Relaxed structures from a DFT study of these cases:
- Ir on Ru's site in RuAl (Pm-3m)
- Ir on Al's site in RuAl (Pm-3m)

They can include metastable forms and reference structures, such as a clean host or a free molecule. Learned potentials proposed many of the starting structures, and made any amorphous part.

A periodic cell (Al108IrRu107), relaxed in r2SCAN:
216
Lattice="8.9509 8.9509 8.9509 -8.9509 8.9509 -8.9509 -8.9509 -8.9509 8.9509" pbc="T T T"
Al -7.453 7.453 -7.453
Ru -8.951 5.966 -5.966
Ru -5.965 5.965 -5.965
Ru -5.966 8.951 -5.966
Al -10.443 4.475 -4.475
Al -7.459 4.475 -4.475
Al -4.475 4.475 -4.475
Al -7.46 7.46 -4.477
Al -4.475 7.459 -4.475
Al -4.475 10.443 -4.475
Ru -11.935 2.983 -2.983
Ru -8.951 2.983 -2.983
Ru -5.967 2.983 -2.983
Ru -2.985 2.985 -2.985
Ru -8.951 5.967 -2.983
Ru -5.968 5.968 -2.984
Ru -2.983 5.967 -2.983
Ru -5.967 8.951 -2.983
Ru -2.983 8.951 -2.983
Ru -2.983 11.935 -2.983
Al -13.427 1.491 -1.491
Al -10.443 1.491 -1.491
Al -7.459 1.491 -1.491
Al -4.474 1.491 -1.491
Al -1.498 1.498 -1.498
Al -10.443 4.475 -1.492
Al -7.459 4.475 -1.492
Al -4.476 4.476 -1.492
Al -1.491 4.474 -1.491
Al -7.46 7.46 -1.492
Al -4.475 7.459 -1.492
Al -1.491 7.459 -1.491
Al -4.475 10.443 -1.492
Al -1.491 10.443 -1.491
Al -1.491 13.427 -1.491
Ru -14.921 0 0
Ru -11.936 0 0
Ru -8.951 0 0
Ru -5.966 0 0
Ru -2.981 0 0
Ir 0 0 0
Ru -11.934 2.984 0
Ru -8.951 2.984 0
Ru -5.967 2.984 0
Ru -2.984 2.984 0
Ru 0 2.981 0
Ru -8.951 5.967 0
Ru -5.968 5.968 0
Ru -2.984 5.967 0
Ru 0 5.966 0
Ru -5.967 8.951 0
Ru -2.984 8.951 0
Ru 0 8.951 0
Ru -2.984 11.934 0
Ru 0 11.936 0
Ru 0 14.921 0
Al -13.427 -1.491 1.491
Al -10.443 -1.491 1.491
Al -7.459 -1.491 1.491
Al -4.474 -1.491 1.491
Al -1.498 -1.498 1.498
Al -13.427 1.491 1.491
Al -10.443 1.491 1.491
Al -7.459 1.491 1.491
Al -4.474 1.491 1.491
Al -1.498 1.498 1.498
Al 1.498 1.498 1.498
Al -10.443 4.475 1.492
Al -7.459 4.475 1.492
Al -4.476 4.476 1.492
Al -1.491 4.474 1.491
Al 1.491 4.474 1.491
Al -7.46 7.46 1.492
Al -4.475 7.459 1.492
Al -1.491 7.459 1.491
Al 1.491 7.459 1.491
Al -4.475 10.443 1.492
Al -1.491 10.443 1.491
Al 1.491 10.443 1.491
Al -1.491 13.427 1.491
Al 1.491 13.427 1.491
Ru -11.935 -2.983 2.983
Ru -8.951 -2.983 2.983
Ru -5.967 -2.983 2.983
Ru -2.985 -2.985 2.985
Ru -11.934 0 2.984
Ru -8.951 0 2.984
Ru -5.967 0 2.984
Ru -2.984 0 2.984
Ru 0 0 2.981
Ru -11.935 2.983 2.983
Ru -8.951 2.983 2.983
Ru -5.967 2.983 2.983
Ru -2.985 2.985 2.985
Ru 0 2.984 2.984
Ru 2.985 2.985 2.985
Ru -8.951 5.967 2.983
Ru -5.968 5.968 2.984
Ru -2.983 5.967 2.983
Ru 0 5.967 2.984
Ru 2.983 5.967 2.983
Ru -5.967 8.951 2.983
Ru -2.983 8.951 2.983
Ru 0 8.951 2.984
Ru 2.983 8.951 2.983
Ru -2.983 11.935 2.983
Ru 0 11.934 2.984
Ru 2.983 11.935 2.983
Al -10.443 -4.475 4.475
Al -7.459 -4.475 4.475
Al -4.475 -4.475 4.475
Al -10.443 -1.492 4.475
Al -7.459 -1.492 4.475
Al -4.476 -1.492 4.476
Al -1.491 -1.491 4.474
Al -10.443 1.492 4.475
Al -7.459 1.492 4.475
Al -4.476 1.492 4.476
Al -1.491 1.491 4.474
Al 1.491 1.491 4.474
Al -10.443 4.475 4.475
Al -7.459 4.475 4.475
Al -4.475 4.475 4.475
Al -1.492 4.476 4.476
Al 1.492 4.476 4.476
Al 4.475 4.475 4.475
Al -7.46 7.46 4.477
Al -4.475 7.459 4.475
Al -1.492 7.459 4.475
Al 1.492 7.459 4.475
Al 4.475 7.459 4.475
Al -4.475 10.443 4.475
Al -1.492 10.443 4.475
Al 1.492 10.443 4.475
Al 4.475 10.443 4.475
Ru -8.951 -5.966 5.966
Ru -5.965 -5.965 5.965
Ru -8.951 -2.983 5.967
Ru -5.968 -2.984 5.968
Ru -2.983 -2.983 5.967
Ru -8.951 0 5.967
Ru -5.968 0 5.968
Ru -2.984 0 5.967
Ru 0 0 5.966
Ru -8.951 2.983 5.967
Ru -5.968 2.984 5.968
Ru -2.983 2.983 5.967
Ru 0 2.984 5.967
Ru 2.983 2.983 5.967
Ru -8.951 5.966 5.966
Ru -5.965 5.965 5.965
Ru -2.984 5.968 5.968
Ru 0 5.968 5.968
Ru 2.984 5.968 5.968
Ru 5.965 5.965 5.965
Ru -5.966 8.951 5.966
Ru -2.983 8.951 5.967
Ru 0 8.951 5.967
Ru 2.983 8.951 5.967
Ru 5.966 8.951 5.966
Al -7.453 -7.453 7.453
Al -7.46 -4.477 7.46
Al -4.475 -4.475 7.459
Al -7.46 -1.492 7.46
Al -4.475 -1.492 7.459
Al -1.491 -1.491 7.459
Al -7.46 1.492 7.46
Al -4.475 1.492 7.459
Al -1.491 1.491 7.459
Al 1.491 1.491 7.459
Al -7.46 4.477 7.46
Al -4.475 4.475 7.459
Al -1.492 4.475 7.459
Al 1.492 4.475 7.459
Al 4.475 4.475 7.459
Al -7.453 7.453 7.453
Al -4.477 7.46 7.46
Al -1.492 7.46 7.46
Al 1.492 7.46 7.46
Al 4.477 7.46 7.46
Al 7.453 7.453 7.453
Ru -5.966 -5.966 8.951
Ru -5.967 -2.983 8.951
Ru -2.983 -2.983 8.951
Ru -5.967 0 8.951
Ru -2.984 0 8.951
Ru 0 0 8.951
Ru -5.967 2.983 8.951
Ru -2.983 2.983 8.951
Ru 0 2.984 8.951
Ru 2.983 2.983 8.951
Ru -5.966 5.966 8.951
Ru -2.983 5.967 8.951
Ru 0 5.967 8.951
Ru 2.983 5.967 8.951
Ru 5.966 5.966 8.951
Al -4.475 -4.475 10.443
Al -4.475 -1.492 10.443
Al -1.491 -1.491 10.443
Al -4.475 1.492 10.443
Al -1.491 1.491 10.443
Al 1.491 1.491 10.443
Al -4.475 4.475 10.443
Al -1.492 4.475 10.443
Al 1.492 4.475 10.443
Al 4.475 4.475 10.443
Ru -2.983 -2.983 11.935
Ru -2.984 0 11.934
Ru 0 0 11.936
Ru -2.983 2.983 11.935
Ru 0 2.984 11.934
Ru 2.983 2.983 11.935
Al -1.491 -1.491 13.427
Al -1.491 1.491 13.427
Al 1.491 1.491 13.427
Ru 0 0 14.921

A periodic cell (Al107IrRu108, net moment 2.3 μB), relaxed in r2SCAN:
216
Lattice="8.9509 8.9509 8.9509 -8.9509 8.9509 -8.9509 -8.9509 -8.9509 8.9509" pbc="T T T"
Ru -8.955 5.977 -5.963
Ru -5.963 5.977 -5.963
Ru -5.96 8.943 -5.96
Al -10.441 4.476 -4.477
Al -7.459 4.478 -4.479
Al -4.477 4.476 -4.477
Al -4.457 7.441 -4.457
Al -7.459 7.451 -4.467
Al -4.467 10.443 -4.467
Ru -8.95 2.983 -2.984
Ru -5.968 2.983 -2.984
Ru -8.95 5.962 -2.978
Ru -5.969 5.962 -2.978
Ru -2.984 5.967 -2.984
Ru -5.963 8.947 -2.993
Ru -2.978 8.952 -2.978
Ru -2.978 11.933 -2.978
Al -10.445 1.492 -1.489
Al -7.459 1.492 -1.491
Al -4.473 1.492 -1.489
Al -10.443 4.474 -1.49
Al -7.459 4.471 -1.488
Al -4.475 4.474 -1.49
Al -1.51 4.494 -1.51
Al -7.459 7.462 -1.494
Al -4.477 7.461 -1.492
Al -1.49 7.459 -1.49
Al -4.479 10.443 -1.494
Al -1.488 10.443 -1.488
Al -1.49 13.426 -1.49
Ru -8.953 0.001 0.001
Ru -5.965 0.001 0.001
Ru -11.944 2.988 -0.004
Ru -8.953 2.982 0.001
Ru -5.965 2.982 0.001
Ru -2.974 2.988 -0.004
Ru -0.008 2.991 -0.008
Ru -8.95 5.967 0.001
Ru -5.968 5.967 0.001
Ru -2.989 5.973 0.001
Ru -0.004 5.958 -0.004
Ru 0.001 8.948 0.001
Ru -5.969 8.952 -0.002
Ru -2.984 8.952 0.001
Ru -2.984 11.934 0.001
Ru 0.001 11.937 0.001
Ru -0.004 14.928 -0.004
Al -10.445 -1.489 1.492
Al -7.459 -1.491 1.492
Al -4.473 -1.489 1.492
Al -13.418 1.492 1.492
Al -10.449 1.492 1.492
Al -7.459 1.492 1.492
Al -4.469 1.492 1.492
Al -1.501 1.492 1.492
Ir 1.492 1.492 1.492
Al -10.445 4.472 1.492
Al -7.459 4.475 1.492
Al -4.473 4.472 1.492
Al -1.5 4.484 1.492
Al 1.492 4.484 1.492
Al -7.459 7.46 1.492
Al -4.48 7.463 1.492
Al -1.489 7.457 1.492
Al 1.492 7.453 1.492
Al -4.476 10.443 1.492
Al -1.491 10.443 1.492
Al 1.492 10.443 1.492
Al -1.489 13.429 1.492
Al 1.492 13.433 1.492
Al 1.492 16.401 1.492
Ru -8.95 -2.984 2.983
Ru -5.968 -2.984 2.983
Ru -11.944 -0.004 2.988
Ru -8.953 0.001 2.982
Ru -5.965 0.001 2.982
Ru -2.974 -0.004 2.988
Ru -0.008 -0.008 2.991
Ru -11.944 2.988 2.988
Ru -8.953 2.982 2.982
Ru -5.965 2.982 2.982
Ru -2.974 2.988 2.988
Ru -0.008 2.991 2.991
Ru 2.991 2.991 2.991
Ru -8.95 5.967 2.983
Ru -5.968 5.967 2.983
Ru -2.989 5.973 2.982
Ru -0.004 5.958 2.988
Ru 2.988 5.958 2.988
Ru 0.001 8.948 2.982
Ru 2.982 8.948 2.982
Ru -5.969 8.952 2.986
Ru -2.984 8.952 2.983
Ru -2.984 11.934 2.983
Ru 0.001 11.937 2.982
Ru 2.982 11.937 2.982
Al -10.441 -4.477 4.476
Al -7.459 -4.479 4.478
Al -4.477 -4.477 4.476
Al -10.443 -1.49 4.474
Al -7.459 -1.488 4.471
Al -4.475 -1.49 4.474
Al -1.51 -1.51 4.494
Al -10.445 1.492 4.472
Al -7.459 1.492 4.475
Al -4.473 1.492 4.472
Al -1.5 1.492 4.484
Al 1.492 1.492 4.484
Al -10.443 4.474 4.474
Al -7.459 4.471 4.471
Al -4.475 4.474 4.474
Al -1.51 4.494 4.494
Al 1.492 4.484 4.484
Al 4.494 4.494 4.494
Al -7.459 7.462 4.478
Al -4.477 7.461 4.476
Al -1.49 7.459 4.474
Al 1.492 7.457 4.472
Al 4.474 7.459 4.474
Al -4.479 10.443 4.478
Al -1.488 10.443 4.471
Al 1.492 10.443 4.475
Al 4.471 10.443 4.471
Ru -8.955 -5.963 5.977
Ru -5.963 -5.963 5.977
Ru -8.95 -2.978 5.962
Ru -5.969 -2.978 5.962
Ru -2.984 -2.984 5.967
Ru -8.95 0.001 5.967
Ru -5.968 0.001 5.967
Ru -2.989 0.001 5.973
Ru -0.004 -0.004 5.958
Ru -8.95 2.983 5.967
Ru -5.968 2.983 5.967
Ru -2.989 2.982 5.973
Ru -0.004 2.988 5.958
Ru 2.988 2.988 5.958
Ru -8.95 5.962 5.962
Ru -5.969 5.962 5.962
Ru -2.984 5.967 5.967
Ru 0.001 5.973 5.973
Ru 2.982 5.973 5.973
Ru 5.967 5.967 5.967
Ru -5.963 8.947 5.977
Ru -2.978 8.952 5.962
Ru 0.001 8.952 5.967
Ru 2.983 8.952 5.967
Ru 5.962 8.952 5.962
Ru -2.978 11.933 5.962
Ru 5.962 11.933 5.962
Al -4.457 -4.457 7.441
Al -4.457 7.441 7.441
Al 7.441 7.441 7.441
Al -7.459 -4.467 7.451
Al -7.459 -1.494 7.462
Al -4.477 -1.492 7.461
Al -1.49 -1.49 7.459
Al -7.459 1.492 7.46
Al -4.48 1.492 7.463
Al -1.489 1.492 7.457
Al 1.492 1.492 7.453
Al -7.459 4.478 7.462
Al -4.477 4.476 7.461
Al -1.49 4.474 7.459
Al 1.492 4.472 7.457
Al 4.474 4.474 7.459
Al -7.459 7.451 7.451
Al -1.492 7.461 7.461
Al 1.492 7.463 7.463
Al 4.476 7.461 7.461
Al -4.467 10.443 7.451
Al 7.451 10.443 7.451
Ru -5.96 -5.96 8.943
Ru -5.963 -2.993 8.947
Ru 0.001 0.001 8.948
Ru 0.001 2.982 8.948
Ru 2.982 2.982 8.948
Ru -5.963 5.977 8.947
Ru -5.96 8.943 8.943
Ru -2.993 8.947 8.947
Ru 5.977 8.947 8.947
Ru 8.943 8.943 8.943
Ru -2.978 -2.978 8.952
Ru -5.969 -0.002 8.952
Ru -2.984 0.001 8.952
Ru -5.969 2.986 8.952
Ru -2.984 2.983 8.952
Ru -2.978 5.962 8.952
Ru 0.001 5.967 8.952
Ru 2.983 5.967 8.952
Ru 5.962 5.962 8.952
Al -4.467 -4.467 10.443
Al -4.479 -1.494 10.443
Al -1.488 -1.488 10.443
Al -4.476 1.492 10.443
Al -1.491 1.492 10.443
Al 1.492 1.492 10.443
Al -4.479 4.478 10.443
Al -1.488 4.471 10.443
Al 1.492 4.475 10.443
Al 4.471 4.471 10.443
Al -4.467 7.451 10.443
Al 7.451 7.451 10.443
Ru -2.978 -2.978 11.933
Ru -2.984 0.001 11.934
Ru 0.001 0.001 11.937
Ru -2.984 2.983 11.934
Ru 0.001 2.982 11.937
Ru 2.982 2.982 11.937
Ru -2.978 5.962 11.933
Ru 5.962 5.962 11.933
Al -1.49 -1.49 13.426
Al -1.489 1.492 13.429
Al 1.492 1.492 13.433
Ru -0.004 -0.004 14.928
Al 1.492 1.492 16.401
